Relaxed point defects in Ag3VO4 (C2/c)

Each is one defect in a periodic cell, named by the atoms that it adds and removes. Nearby atoms may have rearranged, and its site needn't be the most stable one. Unless it was free, the lattice is the bulk crystal's, which may come from another functional.

O in place of one V atom (Ag24O33V7, charge -1, atomic moments summing to 1.9 μB), loosely relaxed in r2SCAN:
64
Lattice="0 9.9695 0 10.0841 0 -0.0192 4.4045 0 -9.2065" pbc="T T T"
Ag 9.476 2.556 -9.173
Ag 14.386 4.996 -9.15
Ag 6.47 2.23 -8.435
O 13.12 6.609 -8.377
Ag 11.459 9.748 -8.449
O 13.65 1.964 -8.312
O 7.878 4.221 -8.275
Ag 11.287 4.76 -8.257
Ag 6.37 7.232 -8.328
O 8.26 9.035 -8.272
O 4.613 8.76 -7.41
O 9.712 1.33 -7.275
O 4.861 3.573 -7.284
O 9.577 6.114 -7.166
O 3.852 2.612 -7.11
V 8.416 0.2 -6.951
V 13.363 7.693 -7.042
V 8.167 5.15 -6.852
O 11.9 8.582 -6.754
O 6.924 1.029 -6.692
O 11.708 3.914 -6.468
O 6.804 6.209 -6.491
Ag 11.422 1.852 -6.001
Ag 4.967 0.043 -5.608
O 3.648 6.749 -5.633
O 8.367 4.073 -5.53
Ag 10.255 7.226 -5.493
O 8.759 9.258 -5.537
Ag 5.072 4.693 -5.387
O 3.178 1.41 -5.059
Ag 7.107 2.513 -4.657
Ag 12.184 4.959 -4.705
Ag 7.279 7.464 -4.654
Ag 2.174 9.773 -4.22
Ag 9.26 5.065 -3.795
Ag 4.231 7.755 -3.816
Ag 9.247 0.355 -3.746
O 5.956 0.875 -3.738
O 10.87 8.27 -3.705
Ag 3.994 2.704 -3.625
O 10.783 3.185 -3.61
O 5.758 5.821 -3.595
O 2.489 6.173 -2.815
O 7.528 8.725 -2.774
O 7.494 3.873 -2.567
V 1.137 7.193 -2.365
V 6.216 9.818 -2.39
O 2.418 1.417 -2.282
V 11.046 2.348 -2.176
V 6.084 4.807 -2.248
O 4.781 8.886 -2.068
O 9.811 6.259 -2.046
O 4.729 3.745 -1.906
O 9.668 1.274 -1.846
O 6.575 0.843 -1.007
Ag 8.1 7.666 -0.988
O 1.515 8.186 -1
O 1.201 3.487 -0.865
Ag 3.003 5.217 -0.933
O 6.359 5.827 -0.854
Ag 3.144 0.167 -0.771
Ag 8.087 2.846 -0.731
Ag 10.093 9.9 -0.127
Ag 5.05 7.429 -0.038

O in place of one V atom (Ag24O33V7, charge -3), loosely relaxed in r2SCAN:
64
Lattice="0 9.9695 0 10.0841 0 -0.0192 4.4045 0 -9.2065" pbc="T T T"
Ag 9.278 7.331 -9.214
Ag 9.666 2.55 -9.112
Ag 4.473 5.054 -9.149
O 13.571 1.446 -8.918
Ag 11.72 4.678 -8.435
O 8.349 4.061 -8.257
O 8.063 8.969 -8.34
O 12.878 6.841 -8.198
Ag 6.288 7.107 -8.206
Ag 11.942 0.306 -8.093
Ag 5.574 2.026 -8.089
O 5.326 4.175 -7.498
O 9.806 0.9 -7.231
O 10.066 5.917 -7.111
O 4.681 8.634 -7.135
V 8.585 5.04 -6.857
V 8.369 9.961 -6.944
V 13.293 7.771 -6.819
O 7.038 1.046 -6.669
O 13.085 2.55 -6.729
O 11.968 3.482 -6.588
O 7.346 6.2 -6.549
O 11.934 8.773 -6.379
Ag 5.345 4.864 -5.578
O 8.561 8.896 -5.571
O 3.235 1.908 -5.46
Ag 10.36 2.157 -5.508
O 8.692 3.995 -5.469
O 3.508 6.699 -5.467
Ag 5.143 9.866 -5.479
Ag 10.368 7.118 -5.389
Ag 7.018 2.613 -4.805
Ag 2.337 4.944 -4.816
Ag 7.193 7.433 -4.524
Ag 2.161 9.943 -4.494
Ag 9.138 0.168 -3.931
Ag 4.162 2.932 -3.829
O 11.093 3.479 -3.784
O 5.81 0.963 -3.742
Ag 9.258 5.112 -3.66
O 5.77 5.916 -3.686
Ag 4.068 7.767 -3.685
O 10.747 8.185 -3.567
O 2.564 1.244 -2.717
O 7.455 3.929 -2.605
O 2.416 6.217 -2.561
O 7.441 8.912 -2.599
V 1.191 2.334 -2.489
O 9.77 1.47 -2.445
V 6.063 4.916 -2.291
V 6.034 9.916 -2.336
V 11.105 7.163 -2.224
O 4.692 3.916 -1.99
O 4.661 8.906 -2.002
O 9.701 6.189 -1.809
O 6.275 0.939 -0.981
Ag 8.267 2.749 -1.048
O 1.452 3.169 -1.048
O 6.334 5.941 -0.917
O 1.396 8.201 -0.865
Ag 2.979 0.303 -0.784
Ag 7.983 7.897 -0.79
Ag 2.907 5.041 -0.734
Ag 10.175 9.789 -0.421

O in place of one V atom (Ag24O33V7, charge +2, atomic moments summing to 2.8 μB), loosely relaxed in r2SCAN:
64
Lattice="0 9.9695 0 10.0841 0 -0.0192 4.4045 0 -9.2065" pbc="T T T"
Ag 9.387 2.509 -9.205
Ag 9.466 7.436 -9.19
Ag 4.484 5.112 -9.069
O 13.116 1.155 -8.793
Ag 11.562 4.577 -8.407
Ag 6.235 2.318 -8.29
O 8.211 4.128 -8.303
Ag 6.465 7.252 -8.331
O 7.944 9.257 -8.256
Ag 11.426 9.907 -8.253
O 13.006 6.71 -8.228
O 5.019 3.917 -7.417
O 9.894 6.193 -7.342
O 4.714 8.604 -7.168
O 9.672 1.122 -7.094
V 8.504 5.18 -6.96
V 8.215 0.218 -6.838
V 3.284 7.684 -6.837
O 13.048 2.572 -6.711
O 7.115 6.174 -6.609
O 6.849 1.292 -6.517
O 12.037 3.509 -6.53
O 12.031 8.79 -6.507
O 8.809 4.222 -5.562
Ag 5.441 4.796 -5.628
O 3.213 1.911 -5.543
O 3.554 6.609 -5.493
Ag 10.292 7.256 -5.499
O 8.417 9.106 -5.492
Ag 10.282 2.261 -5.414
Ag 5.201 9.731 -5.426
Ag 7.208 2.529 -4.658
Ag 2.279 5.03 -4.642
Ag 12.219 9.947 -4.582
Ag 7.232 7.46 -4.532
Ag 4.182 2.865 -3.909
Ag 9.13 0.242 -3.778
O 11.099 3.451 -3.77
O 5.98 5.754 -3.781
Ag 9.264 5.227 -3.689
Ag 4.207 7.66 -3.678
O 5.621 0.813 -3.612
O 10.781 8.262 -3.644
O 2.563 1.276 -2.76
O 7.569 3.64 -2.702
O 2.462 6.309 -2.626
O 7.459 8.92 -2.557
V 1.225 2.366 -2.406
V 6.222 4.729 -2.386
V 11.152 7.265 -2.277
O 9.858 1.446 -2.201
V 6.001 9.804 -2.239
O 4.787 3.812 -2.093
O 9.815 6.217 -1.833
O 4.712 8.689 -1.84
Ag 8.152 2.511 -1.002
O 1.507 3.278 -0.976
O 6.56 5.675 -0.992
Ag 3.049 0.313 -0.876
Ag 3.114 5.198 -0.883
Ag 8.027 7.73 -0.854
O 1.425 8.321 -0.915
O 6.209 0.869 -0.844
Ag 0.078 9.797 -0.148

O in place of one V atom (Ag24O33V7, charge +4, atomic moments summing to 1 μB), loosely relaxed in r2SCAN:
64
Lattice="0 9.9695 0 10.0841 0 -0.0192 4.4045 0 -9.2065" pbc="T T T"
Ag 9.386 2.503 -9.171
Ag 4.554 5.104 -9.156
Ag 9.52 7.485 -9.174
O 13.074 1.1 -8.799
Ag 11.575 4.563 -8.389
Ag 6.479 7.264 -8.361
Ag 6.216 2.343 -8.294
O 8.233 4.19 -8.346
O 13.112 6.632 -8.246
O 7.881 9.284 -8.239
Ag 11.39 9.845 -8.245
O 5.065 4.008 -7.461
O 9.875 6.247 -7.331
O 4.733 8.569 -7.152
O 9.638 1.144 -7.099
V 8.495 5.22 -6.973
V 8.174 0.243 -6.824
V 3.316 7.617 -6.843
O 13.058 2.579 -6.69
O 7.085 6.212 -6.63
O 6.82 1.342 -6.497
O 12.03 3.482 -6.508
O 12.051 8.708 -6.522
O 8.792 4.253 -5.584
Ag 5.427 4.82 -5.629
O 3.229 1.901 -5.531
O 3.596 6.558 -5.474
Ag 10.307 7.28 -5.5
O 8.386 9.14 -5.472
Ag 10.268 2.257 -5.421
Ag 5.199 9.714 -5.421
Ag 7.193 2.523 -4.645
Ag 2.299 5.003 -4.634
Ag 12.232 9.962 -4.598
Ag 7.232 7.463 -4.535
Ag 4.187 2.832 -3.867
Ag 9.111 0.258 -3.766
O 11.076 3.452 -3.793
O 5.993 5.767 -3.765
Ag 9.247 5.233 -3.716
Ag 4.198 7.667 -3.667
O 10.818 8.268 -3.668
O 5.608 0.787 -3.606
O 2.533 1.316 -2.726
O 7.568 3.626 -2.737
O 2.482 6.288 -2.637
O 7.452 8.898 -2.556
V 1.194 2.4 -2.393
V 6.235 4.73 -2.382
V 11.172 7.266 -2.303
O 9.853 1.444 -2.185
V 5.998 9.789 -2.229
O 4.786 3.823 -2.076
O 9.834 6.211 -1.88
O 4.706 8.68 -1.818
Ag 8.101 2.437 -1.035
O 1.431 3.339 -0.952
O 6.598 5.639 -0.974
Ag 3.036 0.339 -0.865
Ag 3.168 5.235 -0.898
O 1.417 8.3 -0.916
O 6.209 0.861 -0.83
Ag 8.042 7.699 -0.85
Ag 0.065 9.772 -0.112

O in place of one V atom (Ag24O33V7, charge -2, atomic moments summing to 0.9 μB), loosely relaxed in r2SCAN:
64
Lattice="0 9.9695 0 10.0841 0 -0.0192 4.4045 0 -9.2065" pbc="T T T"
Ag 9.512 2.581 -9.118
Ag 14.362 4.97 -9.068
Ag 6.388 2.22 -8.416
O 13.11 6.649 -8.373
Ag 6.363 7.205 -8.356
Ag 11.503 9.791 -8.413
O 13.567 1.947 -8.303
O 7.869 4.197 -8.284
Ag 11.268 4.83 -8.276
O 8.215 9.022 -8.281
O 4.659 8.769 -7.456
O 9.751 1.25 -7.281
O 4.788 3.543 -7.239
O 9.521 6.161 -7.212
O 3.72 2.6 -7.078
V 8.426 0.18 -6.958
V 13.396 7.73 -7.044
V 8.146 5.155 -6.877
O 6.965 1.059 -6.676
O 11.934 8.605 -6.718
O 11.631 3.995 -6.483
O 6.769 6.189 -6.514
Ag 11.448 1.913 -5.853
O 3.721 6.786 -5.655
Ag 5.071 9.933 -5.602
O 8.373 4.102 -5.54
Ag 10.264 7.219 -5.519
O 8.741 9.214 -5.545
Ag 5.021 4.679 -5.386
O 3.316 1.269 -5.013
Ag 7.073 2.554 -4.687
Ag 12.155 4.999 -4.729
Ag 7.242 7.484 -4.679
Ag 2.166 9.732 -4.208
Ag 9.265 0.357 -3.782
Ag 9.274 5.073 -3.8
Ag 4.244 7.768 -3.802
O 6.055 0.853 -3.726
O 10.83 8.252 -3.697
Ag 4.045 2.644 -3.616
O 10.766 3.171 -3.622
O 5.76 5.814 -3.625
O 2.499 6.168 -2.842
O 7.561 8.702 -2.753
O 7.5 3.879 -2.576
V 1.138 7.174 -2.373
V 6.261 9.812 -2.367
O 2.406 1.424 -2.286
V 6.083 4.807 -2.269
V 11.03 2.345 -2.18
O 4.805 8.902 -2.055
O 9.827 6.231 -2.024
O 9.646 1.278 -1.862
O 4.733 3.747 -1.911
O 6.587 0.855 -0.992
Ag 2.989 5.19 -0.954
Ag 8.127 7.687 -0.968
O 1.535 8.17 -1.019
O 1.186 3.491 -0.882
O 6.352 5.853 -0.897
Ag 3.138 0.188 -0.77
Ag 8.072 2.886 -0.715
Ag 10.086 9.912 -0.152
Ag 5.041 7.452 -0.073

Ag in place of one O atom (Ag25O31V8, charge +1), loosely relaxed in r2SCAN:
64
Lattice="0 9.9695 0 10.0841 0 -0.0192 4.4045 0 -9.2065" pbc="T T T"
Ag 4.471 0.033 -9.149
Ag 11.375 4.773 -8.466
O 8.224 4.09 -8.42
Ag 6.404 7.181 -8.436
Ag 11.297 9.648 -8.429
O 13.066 6.665 -8.327
Ag 6.421 2.355 -8.237
O 13.033 1.747 -8.115
O 8.044 9.123 -8.147
O 9.748 6.245 -7.408
O 4.686 3.879 -7.338
O 4.716 8.694 -7.33
O 9.8 1.106 -7.124
V 13.317 3.037 -7.013
V 8.431 5.149 -7.049
V 3.336 7.667 -6.955
V 8.365 0.187 -6.8
O 6.985 6.051 -6.722
O 11.939 3.966 -6.583
O 12.002 8.644 -6.617
O 7.006 1.258 -6.486
Ag 12.76 0.673 -5.964
O 8.781 4.16 -5.685
O 3.69 6.674 -5.604
Ag 10.294 7.248 -5.595
Ag 5.362 4.708 -5.513
Ag 5.327 9.722 -5.515
Ag 10.403 2.266 -5.409
O 8.56 9.148 -5.408
Ag 7.339 7.447 -4.652
Ag 7.322 2.48 -4.616
Ag 2.4 4.88 -4.537
Ag 4.023 2.455 -4.308
Ag 9.229 5.191 -3.841
O 6.031 5.85 -3.816
Ag 4.263 7.645 -3.756
O 5.755 0.828 -3.683
O 10.784 8.185 -3.72
Ag 9.248 0.258 -3.621
O 10.898 3.32 -3.563
Ag 2.226 9.694 -3.502
O 7.556 3.685 -2.74
O 2.47 6.233 -2.718
O 7.478 8.871 -2.61
V 6.151 4.714 -2.493
O 2.7 1.528 -2.397
O 4.733 3.764 -2.402
V 11.143 7.181 -2.344
V 6.066 9.825 -2.301
V 1.166 2.379 -2.154
O 9.735 6.214 -2.006
O 4.687 8.785 -1.975
O 9.909 1.296 -1.813
O 6.346 5.692 -1.074
Ag 3.185 5.161 -0.999
O 1.396 8.243 -1.009
O 6.333 0.904 -0.931
Ag 8.094 2.688 -0.859
Ag 8.039 7.674 -0.937
O 1.381 3.438 -0.825
Ag 3.127 0.304 -0.667
Ag 5.08 2.523 -0.098
Ag 9.955 4.996 -0.105
Ag 4.973 7.446 -0.129

Ag in place of one O atom (Ag25O31V8, charge -1), loosely relaxed in r2SCAN:
64
Lattice="0 9.9695 0 10.0841 0 -0.0192 4.4045 0 -9.2065" pbc="T T T"
Ag 9.512 7.542 -9.161
Ag 14.266 9.933 -9.17
O 8.281 4.016 -8.385
Ag 11.462 4.76 -8.445
O 13.176 6.553 -8.407
O 13.094 1.748 -8.329
Ag 6.298 7.124 -8.283
Ag 11.323 9.869 -8.336
Ag 6.44 2.326 -8.169
O 7.965 8.958 -8.031
O 9.804 6.142 -7.371
O 4.758 3.782 -7.333
O 4.644 8.604 -7.287
O 9.656 0.994 -7.002
V 13.427 2.815 -7.011
V 8.511 5.022 -7.01
V 13.36 7.563 -7.025
O 11.842 8.426 -6.845
V 8.244 0.059 -6.712
O 7.094 5.948 -6.671
O 12.016 3.765 -6.626
O 6.857 1.088 -6.402
O 3.55 6.542 -5.652
O 3.715 1.873 -5.614
O 8.871 4.006 -5.637
Ag 5.329 4.918 -5.554
Ag 10.198 7.194 -5.524
Ag 10.558 2.174 -5.413
Ag 4.987 9.801 -5.393
O 8.519 9.031 -5.313
Ag 12.129 9.755 -5.03
Ag 7.163 2.538 -4.673
Ag 12.148 5.098 -4.663
Ag 7.128 7.635 -4.517
Ag 4.148 3.035 -3.866
Ag 9.353 5.045 -3.84
O 5.946 6.047 -3.753
Ag 9.526 0.225 -3.658
Ag 3.899 7.888 -3.739
O 11.58 3.054 -3.608
O 10.686 8.129 -3.637
O 5.884 0.889 -3.538
Ag 3.398 0.557 -2.934
O 7.54 3.841 -2.805
O 2.496 6.321 -2.633
V 6.236 4.949 -2.434
O 7.809 9.188 -2.392
V 11.092 7.163 -2.293
V 1.381 2.257 -2.062
O 4.788 4.053 -2.112
V 6.28 9.962 -2.119
O 9.765 6.063 -2.019
O 9.983 1.439 -1.852
O 5.056 8.762 -1.831
Ag 8.112 2.776 -0.987
O 6.596 5.874 -1.041
O 1.475 3.461 -0.87
Ag 8.147 7.774 -0.867
O 1.192 8.181 -0.879
O 6.323 1.14 -0.805
Ag 4.228 2.175 -0.768
Ag 3.187 5.313 -0.837
Ag 2.555 0.072 -0.505
Ag 10.05 4.924 -0.08

Ag in place of one V atom (Ag25O32V7, charge -4), loosely relaxed in r2SCAN:
64
Lattice="0 9.9695 0 10.0841 0 -0.0192 4.4045 0 -9.2065" pbc="T T T"
Ag 9.56 2.473 -9.042
Ag 4.385 4.886 -8.868
O 13.607 1.607 -8.649
Ag 11.346 4.721 -8.528
Ag 6.046 1.961 -8.379
O 8.124 3.992 -8.316
O 13.164 6.597 -8.328
Ag 6.297 7.122 -8.343
O 8.067 8.848 -8.338
Ag 11.984 0.366 -7.938
O 9.713 0.85 -7.217
O 9.702 6.044 -7.22
O 4.752 8.499 -7.14
O 5.398 3.53 -6.964
Ag 3.338 3.285 -6.895
V 8.351 5.003 -6.92
V 13.384 7.603 -6.925
V 8.348 9.837 -6.919
O 11.36 3.543 -6.839
O 11.93 8.499 -6.704
O 6.972 0.831 -6.615
O 7.003 6.05 -6.623
Ag 4.723 0.342 -5.86
Ag 10.64 1.974 -5.46
O 8.58 3.996 -5.525
O 3.524 6.61 -5.494
Ag 10.392 7.116 -5.493
O 8.633 8.842 -5.504
Ag 5.352 4.755 -5.305
O 3.074 1.574 -5.19
Ag 12.288 4.896 -4.999
Ag 7.087 2.488 -4.841
Ag 7.347 7.375 -4.514
Ag 2.134 9.877 -4.355
Ag 9.162 0.227 -3.873
Ag 9.262 5.123 -3.794
Ag 4.134 7.861 -3.837
O 5.982 0.933 -3.704
Ag 4.097 2.787 -3.74
O 11.103 3.539 -3.71
O 10.942 8.28 -3.707
O 5.841 6.042 -3.647
O 7.512 3.953 -2.629
O 2.52 6.324 -2.551
O 7.57 8.931 -2.527
O 9.754 1.549 -2.343
O 2.546 1.553 -2.287
V 1.107 2.525 -2.307
V 6.142 4.942 -2.319
V 11.181 7.256 -2.318
V 6.148 9.933 -2.308
O 9.777 6.296 -2.063
O 4.739 8.918 -2.084
O 4.763 3.962 -2.025
O 6.457 6.013 -0.971
O 6.312 0.938 -0.913
Ag 8.18 2.781 -0.918
O 1.191 3.538 -0.92
O 1.32 8.291 -0.915
Ag 3.124 0.222 -0.764
Ag 3.025 5.129 -0.832
Ag 8.147 7.851 -0.779
Ag 10.129 9.89 -0.261
Ag 4.949 7.363 -0.113

Ag in place of one V atom (Ag25O32V7, charge -3, atomic moments summing to 0.9 μB), loosely relaxed in r2SCAN:
64
Lattice="0 9.9695 0 10.0841 0 -0.0192 4.4045 0 -9.2065" pbc="T T T"
Ag 9.49 2.431 -9.061
Ag 4.354 4.878 -8.942
O 13.535 1.686 -8.624
Ag 11.298 4.725 -8.528
Ag 6.138 2.026 -8.383
O 8.107 3.976 -8.312
O 13.157 6.551 -8.33
Ag 6.303 7.139 -8.349
O 8.091 8.846 -8.34
Ag 11.99 0.339 -7.927
O 9.742 0.833 -7.185
O 9.713 6.025 -7.226
O 4.737 8.474 -7.131
Ag 3.298 3.242 -6.891
O 5.315 3.498 -6.941
O 11.369 3.525 -6.885
V 8.355 4.994 -6.925
V 13.385 7.556 -6.924
V 8.359 9.83 -6.916
O 11.945 8.472 -6.703
O 6.985 0.84 -6.642
O 6.997 6.027 -6.641
Ag 4.769 0.331 -5.861
Ag 10.574 2.017 -5.461
O 8.591 3.995 -5.524
O 3.525 6.559 -5.493
Ag 10.391 7.121 -5.49
O 8.615 8.833 -5.499
Ag 5.401 4.731 -5.312
O 3.139 1.635 -5.228
Ag 12.336 4.894 -4.867
Ag 7.188 2.446 -4.792
Ag 7.313 7.397 -4.502
Ag 2.161 9.924 -4.411
Ag 9.166 0.21 -3.855
Ag 4.13 7.853 -3.857
Ag 9.26 5.144 -3.792
O 5.999 0.935 -3.713
Ag 4.131 2.77 -3.707
O 11.081 3.5 -3.738
O 5.831 6.028 -3.666
O 10.968 8.325 -3.717
O 7.508 3.958 -2.645
O 2.511 6.361 -2.532
O 7.573 8.934 -2.5
O 2.525 1.524 -2.316
O 9.747 1.535 -2.305
V 11.182 2.505 -2.328
V 6.136 4.944 -2.324
V 11.181 7.313 -2.315
V 6.148 9.933 -2.311
O 9.782 6.338 -2.08
O 4.73 8.927 -2.116
O 4.761 3.961 -2.012
Ag 8.133 2.779 -0.957
O 6.457 6.01 -0.973
O 6.294 0.938 -0.911
O 1.203 3.526 -0.922
O 1.294 8.342 -0.903
Ag 3.121 0.209 -0.774
Ag 3.031 5.147 -0.83
Ag 8.158 7.849 -0.762
Ag 10.118 9.95 -0.187
Ag 4.98 7.396 -0.136

V in place of one O atom (Ag24O31V9, charge +1, atomic moments summing to 1.8 μB), loosely relaxed in r2SCAN:
64
Lattice="0 9.9695 0 10.0841 0 -0.0192 4.4045 0 -9.2065" pbc="T T T"
Ag 9.391 2.519 -9.199
O 13.036 6.527 -8.478
Ag 10.963 9.391 -8.533
Ag 6.372 2.284 -8.273
Ag 11.239 4.792 -8.324
O 8.233 9.126 -8.309
O 7.95 4.259 -8.171
Ag 6.388 7.23 -8.246
O 13.067 1.706 -7.749
O 4.669 4.051 -7.408
O 4.444 8.867 -7.427
O 9.727 1.313 -7.286
O 9.688 6.191 -7.125
V 13.361 7.438 -7.07
V 13.134 0.082 -6.976
V 8.398 0.221 -6.935
V 3.28 3.231 -6.853
V 8.291 5.225 -6.795
O 11.968 8.634 -6.695
O 6.914 1.067 -6.613
O 11.96 4.087 -6.433
O 6.916 6.265 -6.416
O 3.679 6.563 -5.668
O 8.748 9.219 -5.568
Ag 10.414 2.316 -5.484
O 8.572 4.131 -5.47
Ag 5.359 4.63 -5.438
Ag 10.315 7.297 -5.382
Ag 5.351 9.707 -5.408
Ag 4.12 2.246 -4.514
Ag 7.367 2.553 -4.531
Ag 7.29 7.462 -4.529
Ag 2.681 4.66 -4.283
Ag 2.628 9.914 -4.342
Ag 9.293 0.298 -3.755
Ag 4.316 7.621 -3.804
O 6.004 1.065 -3.667
Ag 9.202 5.217 -3.71
O 10.844 3.349 -3.606
O 5.835 5.673 -3.623
O 11.048 8.411 -3.642
O 7.543 8.833 -2.76
O 2.584 6.266 -2.688
O 2.456 1.354 -2.57
O 7.598 3.872 -2.37
V 6.206 9.909 -2.37
V 11.152 2.336 -2.257
V 1.228 7.304 -2.324
V 6.093 4.724 -2.196
O 9.858 6.389 -2.052
O 4.78 8.956 -2.127
O 9.716 1.366 -1.904
O 4.786 3.647 -1.915
Ag 7.996 7.622 -1.048
O 6.539 0.843 -0.941
O 1.416 3.336 -0.873
Ag 3.055 5.149 -0.882
O 6.203 5.888 -0.887
O 1.585 8.219 -0.896
Ag 3.102 0.272 -0.835
Ag 8.081 2.677 -0.585
Ag 9.978 9.742 -0.413
Ag 10.018 4.964 -0.284
Ag 4.751 7.361 -0.136

V in place of one O atom (Ag24O31V9, charge +3, atomic moments summing to 1.8 μB), loosely relaxed in r2SCAN:
64
Lattice="0 9.9695 0 10.0841 0 -0.0192 4.4045 0 -9.2065" pbc="T T T"
Ag 9.399 2.501 -9.195
Ag 6.395 2.254 -8.366
O 8.261 9.142 -8.365
Ag 11.103 9.516 -8.448
Ag 11.225 4.796 -8.31
O 12.951 6.677 -8.292
Ag 6.481 7.24 -8.235
O 7.905 4.245 -8.126
O 13.137 1.762 -7.982
O 4.657 4.133 -7.362
O 9.767 1.321 -7.324
O 4.56 8.837 -7.28
O 9.69 6.147 -7.105
V 8.424 0.232 -6.994
V 13.361 3.222 -6.976
V 3.382 0.281 -6.937
V 13.325 7.58 -6.926
V 8.271 5.202 -6.759
O 6.938 1.09 -6.687
O 11.972 4.028 -6.455
O 12.144 8.97 -6.544
O 6.907 6.269 -6.369
O 3.535 6.635 -5.561
O 8.746 9.227 -5.618
Ag 10.346 2.349 -5.503
O 8.527 4.115 -5.427
Ag 5.348 4.644 -5.439
Ag 10.259 7.226 -5.376
Ag 5.659 9.514 -5.421
Ag 4.086 2.065 -4.694
Ag 7.3 2.52 -4.531
Ag 7.318 7.364 -4.467
Ag 2.138 0.031 -4.378
Ag 2.678 4.643 -4.29
Ag 9.226 0.298 -3.804
O 5.926 0.966 -3.74
O 10.877 3.398 -3.656
Ag 4.251 7.628 -3.74
Ag 9.171 5.172 -3.636
O 5.713 5.621 -3.618
O 10.949 8.276 -3.635
O 7.537 8.772 -2.778
O 2.517 1.401 -2.689
O 2.55 6.215 -2.645
O 7.537 3.831 -2.403
V 6.188 9.84 -2.396
V 11.179 2.358 -2.327
V 1.188 7.234 -2.275
V 6.047 4.705 -2.179
O 4.769 8.903 -2.108
O 9.73 1.385 -2.014
O 9.82 6.326 -1.937
O 4.755 3.637 -1.845
O 6.563 0.786 -0.993
Ag 7.98 7.622 -0.998
Ag 3.12 0.274 -0.929
O 1.384 3.318 -0.91
O 6.23 5.882 -0.886
O 1.571 8.203 -0.882
Ag 3.067 5.16 -0.826
Ag 8.073 2.668 -0.684
Ag 10.094 9.76 -0.556
Ag 10.103 5.079 -0.143
Ag 4.87 7.405 -0.08

V in place of one O atom (Ag24O31V9, charge +5), relaxed in r2SCAN:
64
Lattice="0 9.9695 0 10.0841 0 -0.0192 4.4045 0 -9.2065" pbc="T T T"
Ag 9.449 2.478 -9.192
Ag 11.092 9.541 -8.506
Ag 6.418 2.209 -8.36
O 8.281 9.161 -8.393
Ag 11.221 4.756 -8.317
Ag 6.48 7.251 -8.281
O 12.853 6.697 -8.243
O 7.91 4.211 -8.083
O 13.213 1.742 -7.979
O 4.604 4.202 -7.361
O 9.769 1.337 -7.307
O 4.458 8.854 -7.262
O 9.684 6.143 -7.103
V 8.447 0.217 -6.982
V 13.423 0.251 -7.038
V 13.371 3.228 -6.951
V 13.18 7.565 -6.86
O 6.968 1.09 -6.659
V 8.252 5.207 -6.743
O 11.953 3.994 -6.459
O 12.118 9.144 -6.493
O 6.903 6.306 -6.401
O 8.801 9.194 -5.63
Ag 10.306 2.362 -5.483
O 3.489 6.641 -5.516
Ag 5.325 4.695 -5.445
Ag 10.33 7.138 -5.387
Ag 5.573 9.532 -5.442
O 8.481 4.173 -5.349
Ag 4.097 2.079 -4.681
Ag 7.269 2.521 -4.597
Ag 7.28 7.404 -4.499
Ag 2.129 0.072 -4.402
Ag 2.687 4.598 -4.261
Ag 9.237 0.274 -3.812
O 5.948 0.977 -3.782
Ag 4.256 7.619 -3.692
O 11.047 8.207 -3.716
O 10.878 3.384 -3.645
Ag 9.148 5.211 -3.609
O 5.707 5.631 -3.614
O 7.567 8.783 -2.801
O 2.513 1.344 -2.675
O 2.563 6.163 -2.611
O 7.555 3.854 -2.446
V 6.222 9.873 -2.424
V 11.182 2.332 -2.318
V 1.224 7.217 -2.293
V 6.063 4.715 -2.177
O 4.809 8.936 -2.098
O 9.746 1.349 -2.022
O 9.837 6.325 -1.943
O 4.776 3.654 -1.79
O 6.602 0.843 -1.04
Ag 7.956 7.602 -1.007
Ag 3.172 0.267 -0.934
O 1.384 3.265 -0.883
O 6.263 5.882 -0.875
O 1.582 8.227 -0.926
Ag 3.085 5.126 -0.789
Ag 8.13 2.682 -0.719
Ag 9.973 9.667 -0.563
Ag 10.124 5.103 -0.148
Ag 4.899 7.396 -0.057

V in place of one O atom (Ag24O31V9, charge -1), loosely relaxed in r2SCAN:
64
Lattice="0 9.9695 0 10.0841 0 -0.0192 4.4045 0 -9.2065" pbc="T T T"
Ag 9.361 2.523 -9.179
Ag 11.1 9.423 -8.715
O 8.203 9.048 -8.374
Ag 6.442 2.293 -8.334
O 13.146 6.217 -8.338
Ag 6.293 7.244 -8.348
O 7.999 4.283 -8.228
Ag 11.25 4.67 -8.238
O 13.174 1.416 -7.859
O 9.794 1.185 -7.347
O 4.655 8.683 -7.201
V 13.231 9.662 -7.164
O 4.759 3.471 -7.137
O 9.728 6.168 -7.067
V 8.442 0.134 -7.003
V 3.372 7.235 -6.974
V 8.31 5.228 -6.814
O 7.003 1.04 -6.692
O 12.033 8.436 -6.632
V 3.381 2.681 -6.525
O 12.046 3.628 -6.549
O 6.93 6.254 -6.482
O 8.767 9.14 -5.616
Ag 10.405 2.262 -5.506
O 8.607 4.143 -5.48
Ag 5.346 4.65 -5.359
O 3.739 6.529 -5.443
Ag 5.282 9.923 -5.446
Ag 10.396 7.305 -5.345
Ag 2.533 0.438 -4.652
Ag 7.397 2.618 -4.605
Ag 7.209 7.544 -4.596
Ag 2.484 4.824 -4.36
Ag 4.117 2.655 -3.921
Ag 9.276 0.291 -3.804
O 6.035 1.175 -3.806
Ag 4.255 7.795 -3.791
Ag 9.189 5.294 -3.705
O 11.142 8.597 -3.707
O 10.796 3.428 -3.633
O 5.99 5.767 -3.545
O 7.484 8.943 -2.827
O 2.388 1.424 -2.563
O 2.536 6.446 -2.61
V 6.168 0.062 -2.477
V 11.093 2.422 -2.272
O 7.666 3.941 -2.25
V 1.172 7.507 -2.346
V 6.149 4.76 -2.16
O 4.697 9.142 -2.218
O 9.796 6.595 -2.125
O 9.696 1.425 -1.977
O 4.791 3.686 -1.952
O 6.436 1.044 -1.102
Ag 7.853 7.439 -1.022
Ag 3.051 0.278 -0.86
O 1.364 3.436 -0.874
Ag 3.067 5.242 -0.91
O 1.415 8.454 -0.919
O 6.161 5.822 -0.764
Ag 9.388 9.594 -0.594
Ag 8.146 2.627 -0.515
Ag 0.03 4.905 -0.056
Ag 4.845 7.402 -0.101
